Relaxed structures from a DFT study of interstitial Cl in amorphous In-Ga-Zn oxide (In:Ga:Zn = 1:3:2)

They can include metastable forms and reference structures, such as a clean host or a free molecule. Learned potentials proposed many of the starting structures, and made any amorphous part.

A periodic cell (ClGa36In12O96Zn24, charge -1), relaxed in r2SCAN:
169
Lattice="12.777 0 0 0 12.777 0 0 0 12.777" pbc="T T T"
Ga 9.412 7.404 0.029
O 10.326 1.164 0.342
Ga 6.705 2.508 0.303
O 2.729 7.314 0.309
O 10.376 8.929 0.438
O 8.751 11.29 0.361
O 0.416 12.651 0.406
Ga 2.477 5.4 0.7
O 3.018 10.212 0.837
O 3.564 0.947 1.03
O 1.501 2.983 1.062
O 5.154 8.667 1.055
Zn 1.104 10.93 1.104
O 5.751 11.542 1.173
Ga 7.397 12.264 1.251
Zn 8.182 5.069 1.364
In 11.778 5.755 1.423
O 9.773 6.209 1.351
Zn 1.61 1 1.471
O 3.826 4.689 1.698
O 6.596 6.073 1.657
Ga 6.744 7.923 1.665
Zn 4.05 2.749 1.847
Ga 3.404 8.629 1.773
Zn 11.423 0.54 1.913
O 1.035 5.531 1.912
O 6.079 2.529 2.041
In 9.689 10.038 2.07
In 3.933 11.882 2.141
Cl 0.802 8.676 2.199
O 11.336 11.402 2.282
Ga 0.509 3.402 2.58
O 11.499 3.945 2.558
O 8.547 3.774 2.737
O 8.023 8.95 2.664
O 1.875 12 2.728
O 0.212 1.519 2.838
O 8.015 11.91 2.935
In 4.985 5.86 3.041
O 3.368 7.315 3.095
O 10.143 1.229 3.254
Ga 10.097 3.013 3.32
O 11.046 9.059 3.449
O 3.62 10.047 3.429
Ga 6.977 3.204 3.512
O 3.372 2.413 3.684
O 6.051 7.725 3.654
O 5.1 12.546 3.788
In 1.519 6.406 3.9
Ga 11.792 10.692 3.921
O 12.108 6.418 4.059
Ga 6.629 11.671 4.138
O 1.039 4.116 4.211
O 6.004 4.544 4.31
Zn 9.24 0.053 4.382
Zn 0.885 0.804 4.433
Zn 4.529 8.686 4.38
Ga 2.316 11.021 4.364
Ga 7.526 8.566 4.497
Zn 4.166 1.085 4.841
Ga 2.774 3.721 4.777
Ga 10.836 7.862 4.816
O 0.596 10.471 4.788
O 7.675 2.257 4.92
O 3.437 5.414 4.959
O 10.306 3.559 5.115
O 10.525 11.488 5.07
O 2.454 0.035 5.244
Ga 11.508 5.023 5.182
O 6.551 10.109 5.151
O 9.175 8.841 5.287
O 10.194 6.301 5.599
O 7.618 12.44 5.557
O 1.556 7.341 5.793
O 12.469 1.411 5.86
Ga 8.773 3.204 6.122
Zn 6.321 5.184 6.05
O 7.274 7.257 6.082
O 4.511 8.137 6.188
Zn 0.754 9.046 6.153
O 2.937 10.508 6.152
O 5.18 1.9 6.265
Ga 10.034 10.214 6.315
O 11.473 8.885 6.394
Ga 6.837 1.136 6.504
O 2.378 3.106 6.479
Ga 0.583 2.8 6.715
O 12.423 4.404 6.689
O 8.089 4.764 6.786
In 3.244 6.473 6.813
Ga 8.836 6.468 6.79
Ga 6.97 10.97 6.883
Ga 2.436 12.101 7.042
Ga 6.023 7.855 7.298
Ga 11.914 0.451 7.373
O 8.248 1.954 7.378
Ga 3.775 9.531 7.475
O 8.63 10.468 7.54
O 0.662 12.079 7.456
Zn 3.879 2.479 7.578
O 5.35 5.952 7.596
O 6.285 12.473 7.743
O 5.737 9.755 7.78
O 11.061 11.544 7.824
O 3.138 0.711 8.079
O 0.982 9.308 8.101
O 9.575 7.216 8.24
Zn 11.274 8.089 8.245
Zn 0.302 5.224 8.255
O 10.71 1.425 8.438
O 0.426 1.989 8.401
O 3.298 8.015 8.389
O 2.134 5.755 8.535
Ga 12.732 10.783 8.614
O 3.341 10.962 8.682
Zn 4.671 12.417 8.797
Ga 1.536 7.696 8.997
O 6.64 7.757 9.139
Zn 8.849 1.642 9.174
O 4.302 3.47 9.184
O 12.539 6.904 9.161
In 9.641 11.031 9.329
Zn 1.746 0.96 9.432
Ga 5.933 6.001 9.43
Ga 11.662 2.562 9.512
O 11.514 9.645 9.499
Zn 5.911 9.493 9.748
O 12.519 4.183 9.834
Zn 8.579 7.409 9.866
Zn 3.122 4.831 10.024
O 7.588 5.461 9.956
O 7.23 2.547 10.1
O 0.809 11.864 10.093
Ga 5.418 2.573 10.286
O 8.72 12.729 10.337
O 5.13 0.713 10.351
O 9.882 3.158 10.42
O 9.149 9.391 10.53
O 4.596 5.956 10.627
In 2.437 10.427 10.591
O 1.873 8.257 10.729
Ga 8.221 3.979 10.754
O 4.316 9.236 10.84
In 11.711 5.796 10.911
Zn 6.821 12.734 10.907
O 12.271 1.702 11.09
O 2.336 1.755 11.085
O 6.542 10.789 11.082
O 9.842 6.639 11.189
Zn 3.754 7.479 11.32
O 10.98 11.723 11.33
Ga 12.588 12.676 11.487
In 11.309 9.592 11.553
O 3.545 11.853 11.645
O 2.082 4.901 11.716
In 0.898 3.187 11.837
Ga 3.776 0.908 11.909
Zn 7.984 9.819 11.981
O 5.084 2.558 12.133
Ga 9.522 12.691 12.086
O 0.538 9.879 12.231
Zn 10.579 2.831 12.288
O 11.802 4.297 12.507
O 12.403 7.035 12.462
Ga 1.103 8.099 12.469
In 4.91 10.349 12.48
O 7.99 3.77 12.601
O 7.439 0.801 12.723
O 7.7 8.092 12.773

A periodic cell (ClGa36In12O96Zn24, charge -1), relaxed in HSE06:
169
Lattice="12.777 0 0 0 12.777 0 0 0 12.777" pbc="T T T"
Ga 9.437 7.396 0.009
O 10.324 1.152 0.343
Ga 6.695 2.497 0.314
O 2.719 7.313 0.296
O 10.387 8.924 0.411
O 8.756 11.285 0.361
O 0.424 12.639 0.408
Ga 2.471 5.409 0.704
O 3.031 10.2 0.829
O 3.567 0.933 1.036
O 5.157 8.655 1.031
O 1.48 2.955 1.092
Zn 1.123 10.916 1.089
O 5.748 11.526 1.165
Ga 7.395 12.244 1.247
O 9.808 6.189 1.312
Zn 8.197 5.068 1.366
In 11.802 5.706 1.389
Zn 1.609 0.971 1.502
O 6.614 6.086 1.646
Ga 6.753 7.931 1.638
O 3.834 4.694 1.675
Ga 3.408 8.621 1.762
Zn 11.395 0.532 1.931
Zn 4.047 2.748 1.857
O 1.042 5.536 1.925
O 6.08 2.545 2.05
In 9.708 9.998 2.051
In 3.94 11.864 2.132
Cl 0.823 8.668 2.21
O 11.291 11.394 2.309
Ga 0.491 3.358 2.606
O 11.494 3.924 2.551
O 8.023 8.96 2.642
O 1.899 11.981 2.711
O 8.543 3.796 2.763
O 0.2 1.483 2.865
O 7.991 11.926 2.934
In 4.999 5.862 2.993
O 3.38 7.295 3.074
O 10.127 1.242 3.271
Ga 10.085 3.022 3.34
O 11.052 9.035 3.446
O 3.613 10.031 3.423
Ga 6.966 3.228 3.52
O 6.049 7.731 3.631
O 3.379 2.437 3.696
O 5.08 12.524 3.787
In 1.526 6.397 3.907
Ga 11.78 10.669 3.926
O 12.128 6.401 4.098
Ga 6.622 11.685 4.139
O 1.021 4.095 4.216
O 5.981 4.573 4.296
Zn 9.246 0.024 4.372
Zn 4.503 8.648 4.365
Ga 2.316 11.021 4.351
Zn 0.842 0.794 4.484
Ga 7.51 8.565 4.47
Zn 4.154 1.081 4.828
Ga 2.755 3.724 4.79
Ga 10.865 7.823 4.801
O 0.591 10.49 4.779
O 7.653 2.295 4.933
O 3.387 5.421 4.979
O 10.304 3.559 5.13
O 6.586 10.12 5.145
O 10.505 11.444 5.077
O 2.441 0.03 5.234
Ga 11.516 5.01 5.208
O 9.167 8.773 5.248
O 7.609 12.458 5.548
O 10.202 6.286 5.603
O 1.57 7.373 5.77
O 12.456 1.427 5.898
Zn 6.325 5.217 6.037
Ga 8.763 3.217 6.134
O 7.259 7.26 6.075
O 2.936 10.518 6.145
O 4.511 8.144 6.185
Zn 0.751 9.067 6.153
O 5.17 1.873 6.266
Ga 9.987 10.138 6.257
O 11.455 8.879 6.379
Ga 6.835 1.144 6.502
O 2.37 3.095 6.485
Ga 0.582 2.805 6.741
O 12.44 4.41 6.705
O 8.086 4.784 6.776
In 3.23 6.498 6.813
Ga 8.833 6.486 6.768
Ga 6.981 10.975 6.874
Ga 2.431 12.105 7.031
Ga 6.019 7.856 7.296
Ga 11.927 0.5 7.438
O 8.227 1.972 7.381
Ga 3.786 9.544 7.455
O 8.653 10.475 7.512
O 0.673 12.1 7.473
Zn 3.88 2.477 7.577
O 5.341 5.965 7.596
O 6.304 12.467 7.738
O 5.75 9.755 7.767
O 11.087 11.628 7.914
O 3.139 0.705 8.075
O 0.959 9.325 8.099
O 9.563 7.247 8.211
Zn 0.311 5.247 8.265
Zn 11.275 8.101 8.256
O 10.694 1.521 8.427
O 0.417 1.979 8.422
O 3.281 8.042 8.368
O 2.14 5.781 8.536
Ga 12.727 10.809 8.627
O 3.363 10.964 8.67
Zn 4.683 12.433 8.779
Ga 1.531 7.727 8.997
O 6.643 7.758 9.129
Zn 8.844 1.658 9.176
O 4.3 3.453 9.197
O 12.546 6.92 9.169
In 9.643 11.041 9.311
Zn 1.755 0.951 9.435
Ga 5.935 6.012 9.425
Ga 11.654 2.592 9.538
O 11.513 9.654 9.499
Zn 5.915 9.492 9.74
O 12.51 4.201 9.827
Zn 8.588 7.394 9.849
Zn 3.128 4.836 10.023
O 7.578 5.464 9.973
O 7.224 2.557 10.107
O 0.825 11.851 10.113
Ga 5.416 2.558 10.294
O 8.728 12.727 10.34
O 5.137 0.703 10.353
O 9.874 3.181 10.452
O 9.155 9.418 10.512
O 4.594 5.973 10.613
In 2.473 10.436 10.557
O 1.873 8.3 10.724
Ga 8.207 3.981 10.772
O 4.324 9.239 10.835
In 11.726 5.793 10.913
Zn 6.827 12.724 10.923
O 2.333 1.735 11.1
O 12.281 1.709 11.097
O 6.541 10.779 11.089
O 9.872 6.651 11.166
Zn 3.757 7.489 11.327
O 10.993 11.737 11.335
In 11.301 9.626 11.538
Ga 12.601 12.679 11.495
O 3.551 11.844 11.644
O 2.094 4.866 11.732
Ga 3.776 0.897 11.92
In 0.917 3.164 11.87
Zn 7.997 9.818 11.97
O 5.083 2.532 12.136
Ga 9.528 12.679 12.086
Zn 10.589 2.816 12.288
O 0.497 9.859 12.257
O 11.827 4.276 12.496
O 12.438 6.991 12.466
Ga 1.095 8.104 12.462
In 4.91 10.344 12.472
O 7.961 3.769 12.611
O 7.429 0.793 12.738
O 7.729 8.087 12.763

A periodic cell (Ga36In12O96Zn24), relaxed in r2SCAN:
168
Lattice="12.777 0 0 0 12.777 0 0 0 12.777" pbc="T T T"
Ga 9.383 7.326 0.003
O 10.353 1.131 0.332
Ga 6.748 2.476 0.307
O 2.692 7.335 0.342
O 10.306 8.865 0.413
O 8.796 11.249 0.356
O 0.464 12.696 0.392
Ga 2.442 5.378 0.748
O 2.984 10.158 0.872
O 5.179 8.615 1.01
O 3.593 0.97 1.051
O 1.509 3.075 1.077
Zn 1.145 11.001 1.111
O 5.787 11.495 1.223
Ga 7.445 12.215 1.248
O 9.771 6.159 1.341
Zn 1.654 1.056 1.444
Zn 8.178 5.025 1.373
In 11.772 5.7 1.377
Ga 6.771 7.869 1.641
O 6.59 6.027 1.683
O 3.804 4.712 1.764
Ga 3.485 8.623 1.779
Zn 11.451 0.513 1.899
Zn 4.108 2.773 1.876
O 1.013 5.689 1.928
O 6.112 2.535 2.041
In 9.75 9.965 2.081
In 3.969 11.912 2.159
O 11.384 11.367 2.257
Ga 0.508 3.367 2.615
O 11.523 3.943 2.591
O 8.055 8.889 2.633
O 1.899 11.983 2.736
O 0.261 1.497 2.823
O 8.575 3.748 2.753
O 8.079 11.863 2.929
In 4.979 5.874 3.097
O 3.285 7.378 3.115
O 10.202 1.21 3.26
Ga 10.121 2.992 3.342
O 11.244 8.964 3.344
O 3.697 10.071 3.42
Ga 7.001 3.194 3.526
O 6.049 7.723 3.641
O 3.425 2.383 3.699
O 5.162 12.555 3.796
Ga 11.877 10.636 3.877
In 1.546 6.34 3.967
O 12.172 6.413 4.138
Ga 6.686 11.662 4.128
O 1.115 4.104 4.195
O 6.022 4.526 4.327
Zn 0.941 0.792 4.421
Zn 4.598 8.746 4.415
Ga 2.38 11.005 4.374
Zn 9.326 12.766 4.363
Ga 7.572 8.545 4.474
O 0.699 10.302 4.675
Ga 2.847 3.708 4.774
Ga 10.897 7.848 4.777
Zn 4.224 1.07 4.871
O 7.703 2.251 4.935
O 3.488 5.418 4.947
O 10.654 11.456 5.049
O 10.344 3.537 5.137
O 9.266 8.906 5.144
O 6.585 10.089 5.129
O 2.497 0.012 5.246
Ga 11.508 5.026 5.221
O 10.165 6.298 5.531
O 7.699 12.412 5.541
O 12.537 1.394 5.859
O 1.599 7.284 5.854
Ga 8.811 3.191 6.138
Zn 6.339 5.118 6.079
O 7.351 7.3 6.073
O 4.562 8.126 6.198
Zn 0.797 9 6.157
O 2.984 10.494 6.152
O 5.235 1.884 6.293
Ga 10.112 10.195 6.294
O 11.514 8.844 6.382
Ga 6.908 1.12 6.487
O 2.43 3.134 6.484
Ga 0.633 2.798 6.71
O 12.463 4.399 6.7
O 8.114 4.75 6.796
Ga 8.871 6.444 6.787
In 3.302 6.465 6.845
Ga 7.04 10.945 6.864
Ga 2.486 12.091 7.053
Ga 6.09 7.847 7.295
Ga 11.968 0.42 7.363
O 8.304 1.937 7.385
Ga 3.85 9.521 7.461
O 8.697 10.418 7.508
O 0.718 12.064 7.488
Zn 3.931 2.505 7.584
O 5.391 5.944 7.595
O 6.378 12.458 7.723
O 5.808 9.745 7.78
O 11.118 11.498 7.822
O 3.183 0.727 8.07
O 1.021 9.302 8.087
O 9.637 7.174 8.232
Zn 0.373 5.225 8.255
Zn 11.325 8.074 8.253
O 10.771 1.383 8.433
O 0.483 1.996 8.398
O 3.348 8.037 8.415
O 2.192 5.768 8.573
Ga 0.001 10.756 8.644
O 3.443 10.992 8.637
Zn 4.76 12.468 8.734
Ga 1.583 7.718 9.01
O 6.683 7.739 9.138
Zn 8.903 1.605 9.175
O 4.345 3.48 9.207
O 12.596 6.898 9.174
In 9.684 10.986 9.317
Zn 1.821 1.03 9.429
Ga 5.949 5.998 9.446
Ga 11.705 2.547 9.494
O 11.569 9.612 9.543
O 12.566 4.167 9.829
Zn 8.613 7.381 9.844
Zn 5.988 9.482 9.756
O 7.595 5.421 9.942
O 7.275 2.5 10.113
Zn 3.16 4.837 10.066
O 0.869 11.772 10.145
O 5.16 0.695 10.347
Ga 5.465 2.557 10.286
O 8.769 12.688 10.333
O 9.919 3.137 10.393
O 9.166 9.352 10.509
In 2.593 10.471 10.509
Ga 8.254 3.954 10.742
O 4.617 5.99 10.653
O 1.846 8.415 10.728
O 4.374 9.232 10.849
In 11.711 5.763 10.88
Zn 6.865 12.718 10.906
O 12.314 1.686 11.068
O 2.371 1.751 11.114
O 6.584 10.773 11.108
O 9.831 6.558 11.172
O 11.04 11.69 11.34
Zn 3.821 7.501 11.416
Ga 12.632 12.67 11.475
In 11.323 9.562 11.598
O 2.097 4.915 11.742
O 3.586 11.85 11.725
In 0.908 3.195 11.829
Ga 3.831 0.92 11.925
Zn 8.031 9.77 11.991
O 5.122 2.535 12.136
Ga 9.569 12.642 12.08
Zn 10.572 2.798 12.271
O 12.411 6.993 12.434
Ga 1.107 8.054 12.407
O 11.806 4.258 12.492
In 4.953 10.346 12.5
O 8.038 3.731 12.596
O 7.453 0.762 12.733
O 7.675 8.021 12.727
O 0.379 9.718 12.657
